Relaxed surfaces of Li6Co5P8O28 (P-1)

Miller indices refer to the conventional cell with roughly a = 6.4 Å, b = 8.5 Å, c = 10.1 Å, alpha = 107.8°, beta = 90.3°, gamma = 92.8°. A slab's termination, or an adsorbate's site, needn't be the most stable one. Unless it was free, the lattice is the bulk crystal's, which may come from another functional.

A (001) slab with O2H added as an adsorbate (5 Co, 1 H, 6 Li, 30 O and 8 P atoms, net moment 4 μB), relaxed in r2SCAN+U with the first 14 atoms held:
50
Lattice="6.2902 0 0 -0.4025 8.3795 0 0 0 23.5284" pbc="T T F"
O 4.218 4.262 6.338
O 4.284 7.949 6.334
Li 3.709 6.019 6.379
Li 2.831 0.222 6.724
O 0.766 0.511 6.822
O 2.9 2.152 6.896
O 1.125 4.41 6.915
Co 0.907 2.493 7.144
O -0.225 6.457 7.086
P 5.51 7.957 7.2
P 3.965 3.171 7.307
O 2.221 6.598 7.607
P 1.023 5.658 7.747
O 5.253 2.472 7.818
O 3.311 3.83 8.669
O 5.144 8.089 8.699
Li 3.239 7.387 9.077
O 0.631 5.388 9.206
O 3.308 1.033 9.512
Co 5.244 1.475 9.723
O 0.953 1.89 9.901
O 4.146 5.838 9.942
P 3.772 4.365 10.081
Co 5.851 6.856 10.268
P 2.079 0.953 10.384
O 1.299 7.857 10.443
O 4.924 3.455 10.555
Co 0.621 3.884 10.786
O 2.574 4.306 11.003
Li 2.14 6.357 11.395
O 4.882 8.321 11.406
O 2.509 1.416 11.831
O 0.305 5.677 11.877
O 0.557 2.806 12.607
O 3.219 6.998 12.803
P 4.369 7.962 12.804
P 1.833 2.1 13.151
P -0.178 5.681 13.341
Co 4.921 2.804 13.46
O 4.894 4.796 13.543
O 2.894 3.099 13.59
Li 2.915 5.097 13.621
O 5.605 7.179 13.601
O 4.701 0.799 13.71
O 1.525 1.038 14.137
O 0.945 5.374 14.303
Li -0.012 0.472 14.838
H 0.556 4.247 15.194
O 5.808 2.616 15.401
O 0.398 3.467 15.886

A (001) slab (5 Co, 6 Li, 28 O and 8 P atoms, net moment 3 μB), relaxed in r2SCAN+U with the first 14 atoms held:
47
Lattice="6.2902 0 0 -0.4025 8.3795 0 0 0 23.5284" pbc="T T F"
O 4.218 4.262 6.338
O 4.284 7.949 6.334
Li 3.709 6.019 6.379
Li 2.831 0.222 6.724
O 0.766 0.511 6.822
O 2.9 2.152 6.896
O 1.125 4.41 6.915
Co 0.907 2.493 7.144
O -0.225 6.457 7.086
P 5.51 7.957 7.2
P 3.965 3.171 7.307
O 2.221 6.598 7.607
P 1.023 5.658 7.747
O 5.253 2.472 7.818
O 3.325 3.818 8.679
O 5.137 8.094 8.696
Li 3.206 7.386 9.122
O 0.619 5.386 9.199
O 3.304 1.082 9.577
Co 5.246 1.472 9.723
O 0.941 1.902 9.916
O 4.166 5.834 9.919
P 3.75 4.382 10.089
Co 5.853 6.868 10.263
P 2.061 0.97 10.425
O 1.309 7.865 10.446
O 4.868 3.452 10.651
Co 0.6 3.924 10.762
O 2.538 4.353 10.982
O 4.894 8.352 11.361
Li 2.082 6.376 11.518
O 2.428 1.409 11.902
O 0.236 5.688 11.854
O 0.509 2.882 12.566
O 3.23 7.092 12.815
P 4.398 8.03 12.775
Co 4.767 2.897 13.041
P 1.768 2.223 13.17
P -0.12 5.718 13.368
O 2.866 3.224 13.501
O 4.773 0.923 13.623
O 5.61 7.242 13.57
O 4.975 4.812 13.658
Li 2.932 5.215 13.83
O 1.072 5.578 14.234
O 1.47 1.277 14.27
Li 0.038 0.377 14.735
